Relaxed surfaces of CaSrS2O8 (Pmmn)

Miller indices refer to the conventional cell with roughly a = 7.2 Å, b = 7.2 Å, c = 12.7 Å. A slab's termination, or an adsorbate's site, needn't be the most stable one. Unless it was free, the lattice is the bulk crystal's, which may come from another functional.

A (100) slab (8 Ca, 64 O, 16 S and 8 Sr atoms), relaxed in r2SCAN:
96
Lattice="7.2062 0 0 0 12.6924 0 0 0 28.5225" pbc="T T F"
O 1.802 4.642 7.718
O 5.405 4.61 7.682
O 1.802 11.247 7.783
O 5.405 11.234 7.818
O 0.627 6.573 8.683
O 2.976 6.573 8.683
O 4.23 9.275 8.708
O 6.58 9.275 8.708
O 4.223 2.787 8.825
O 6.586 2.787 8.825
S 5.405 3.701 8.818
S 1.802 5.66 8.762
S 5.405 10.182 8.83
O 0.619 0.413 8.852
O 2.984 0.413 8.852
Sr 5.405 6.885 8.885
Sr 1.802 8.99 8.914
S 1.802 12.194 8.891
Ca 1.802 2.6 9.049
Ca 5.405 0.581 9.067
O 5.405 4.526 10.065
O 1.802 4.935 10.069
O 5.405 10.855 10.161
O 1.802 11.416 10.166
O 5.405 7.897 11.249
O 5.405 1.383 11.31
O 1.802 1.652 11.303
O 1.802 8.112 11.267
S 5.405 0.508 12.509
S 1.802 2.528 12.5
O 0.618 3.413 12.486
O 2.985 3.413 12.486
Sr 5.405 3.757 12.458
Sr 1.802 5.75 12.465
O 4.223 6.146 12.463
O 6.586 6.146 12.463
S 5.405 7.033 12.452
S 1.802 8.983 12.467
O 0.613 9.865 12.469
O 2.991 9.865 12.469
Ca 5.405 10.147 12.451
Ca 1.802 12.082 12.463
O 4.214 12.321 12.492
O 6.596 12.321 12.492
O 5.405 7.929 13.629
O 5.405 1.374 13.706
O 1.802 1.657 13.692
O 1.802 8.098 13.652
O 5.405 11.035 14.83
O 1.802 11.318 14.817
O 5.405 4.595 14.87
O 1.802 4.763 14.893
O 0.611 0.372 16.031
O 2.992 0.372 16.031
O 4.222 9.28 16.037
O 6.588 9.28 16.037
S 5.405 10.164 16.023
S 1.802 12.184 16.013
Ca 5.405 0.611 16.06
Ca 1.802 2.545 16.071
O 4.216 2.827 16.054
O 6.594 2.827 16.054
S 5.405 3.71 16.055
S 1.802 5.659 16.07
O 0.62 6.546 16.059
O 2.983 6.546 16.059
Sr 5.405 6.942 16.057
Sr 1.802 8.936 16.064
O 5.405 11.04 17.22
O 1.802 11.309 17.213
O 5.405 4.58 17.256
O 1.802 4.796 17.274
O 5.405 1.276 18.357
O 1.802 1.837 18.361
O 5.405 7.757 18.453
O 1.802 8.166 18.457
Ca 5.405 10.092 19.474
Ca 1.802 12.112 19.455
S 5.405 0.499 19.632
Sr 5.405 3.702 19.609
Sr 1.802 5.808 19.638
S 1.802 2.511 19.692
S 1.802 8.991 19.704
O 0.62 9.906 19.698
O 2.983 9.906 19.698
O 4.222 12.28 19.671
O 6.587 12.28 19.671
O 0.626 3.417 19.815
O 2.977 3.417 19.815
O 4.23 6.119 19.839
O 6.579 6.119 19.839
S 5.405 7.032 19.761
O 5.405 1.445 20.74
O 1.802 1.458 20.705
O 1.802 8.082 20.841
O 5.405 8.05 20.805

A (010) slab (8 Ca, 64 O, 16 S and 8 Sr atoms), relaxed in r2SCAN:
96
Lattice="7.1466 0 0 0 12.6924 0 0 0 28.5907" pbc="T T F"
O 1.787 6.625 7.649
O 5.36 3.449 7.674
O 1.787 0.534 7.806
O 5.36 10.072 7.773
O 0.604 4.824 8.817
O 2.97 4.824 8.817
S 1.787 5.731 8.807
Sr 5.36 5.762 8.824
O 4.175 8.184 8.778
O 6.545 8.184 8.778
Sr 1.787 8.984 8.841
O 4.169 1.694 8.898
O 6.551 1.694 8.898
S 5.36 2.591 8.855
S 5.36 9.081 8.853
O 0.59 11.385 8.874
O 2.983 11.385 8.874
S 1.787 12.271 8.914
Ca 1.787 2.556 9.049
Ca 5.36 12.125 9.05
O 1.787 6.582 10.029
O 5.36 3.473 10.058
O 5.36 9.836 10.138
O 1.787 0.37 10.181
O 5.36 6.165 11.272
O 1.787 9.306 11.274
O 5.36 12.333 11.347
O 1.787 2.842 11.359
S 5.36 0.529 12.537
Ca 1.787 0.61 12.514
O 4.159 1.391 12.53
O 6.561 1.391 12.53
S 1.787 3.734 12.546
Sr 5.36 3.761 12.488
O 0.596 4.608 12.535
O 2.977 4.608 12.535
Sr 1.787 6.962 12.473
S 5.36 7.039 12.468
O 4.172 7.922 12.477
O 6.547 7.922 12.477
S 1.787 10.176 12.473
Ca 5.36 10.156 12.49
O 0.59 11.049 12.486
O 2.983 11.049 12.486
O 5.36 6.144 13.645
O 1.787 9.279 13.649
O 1.787 2.846 13.727
O 5.36 12.33 13.717
O 1.787 0.363 14.874
O 5.36 3.413 14.941
O 1.787 6.549 14.946
O 5.36 9.846 14.864
S 5.36 8.958 16.045
O 4.163 1.644 16.105
O 6.557 1.644 16.105
Ca 1.787 2.536 16.101
S 5.36 2.516 16.118
O 0.599 4.77 16.113
O 2.974 4.77 16.113
S 1.787 5.654 16.123
Sr 5.36 5.731 16.117
O 4.169 8.084 16.056
O 6.55 8.084 16.056
Sr 1.787 8.931 16.103
O 0.585 11.302 16.061
O 2.988 11.302 16.061
Ca 5.36 12.082 16.077
S 1.787 12.163 16.054
O 1.787 0.36 17.243
O 5.36 9.851 17.231
O 5.36 3.386 17.316
O 1.787 6.527 17.319
O 5.36 12.323 18.41
O 1.787 2.857 18.453
O 1.787 9.219 18.533
O 5.36 6.11 18.562
Ca 1.787 0.567 19.541
Ca 5.36 10.137 19.541
S 5.36 0.421 19.676
O 4.163 1.307 19.717
O 6.556 1.307 19.717
S 1.787 3.611 19.737
Sr 5.36 3.709 19.75
S 1.787 10.102 19.735
O 0.595 10.998 19.692
O 2.978 10.998 19.692
O 0.602 4.508 19.813
O 2.972 4.508 19.813
Sr 1.787 6.931 19.766
S 5.36 6.961 19.784
O 4.177 7.869 19.774
O 6.543 7.869 19.774
O 1.787 2.621 20.817
O 5.36 12.158 20.784
O 5.36 6.067 20.942
O 1.787 9.244 20.917

A (001) slab (4 Ca, 32 O, 8 S and 4 Sr atoms), relaxed in r2SCAN with the first 19 atoms held:
48
Lattice="7.1466 0 0 0 7.2062 0 0 0 27.9216" pbc="T T F"
S 5.36 1.802 11.78
O 1.787 4.214 11.918
O 1.787 6.595 11.918
O 5.36 0.611 12.665
O 5.36 2.992 12.665
S 1.787 5.405 12.802
Ca 5.36 5.405 12.907
O 0.585 5.405 13.668
O 2.988 5.405 13.668
O 0.591 1.802 13.929
O 2.982 1.802 13.929
S 1.787 1.802 14.803
Ca 5.36 1.802 14.812
O 5.36 4.217 15.118
O 5.36 6.593 15.118
O 1.787 0.618 15.688
O 1.787 2.985 15.688
Sr 1.787 5.405 16.038
S 5.36 5.405 16.004
O 0.571 1.802 7.702
O 3.003 1.802 7.702
S 1.787 1.802 8.517
Sr 5.36 1.802 8.565
O 5.36 4.207 8.834
O 5.36 6.602 8.834
O 1.787 0.602 9.43
O 1.787 3.001 9.43
S 5.36 5.405 9.681
Ca 1.787 5.405 9.886
O 4.161 5.405 10.579
O 6.559 5.405 10.579
O 4.16 1.802 10.913
O 6.559 1.802 10.913
Ca 1.787 1.802 11.61
O 4.171 5.405 16.882
O 6.549 5.405 16.882
O 4.171 1.802 17.075
O 6.548 1.802 17.075
Sr 1.787 1.802 17.947
S 5.36 1.802 17.978
O 1.787 4.209 18.429
O 1.787 6.601 18.429
O 5.36 0.605 18.829
O 5.36 2.998 18.829
Sr 5.36 5.405 19.215
S 1.787 5.405 19.333
O 0.566 5.405 20.147
O 3.007 5.405 20.147
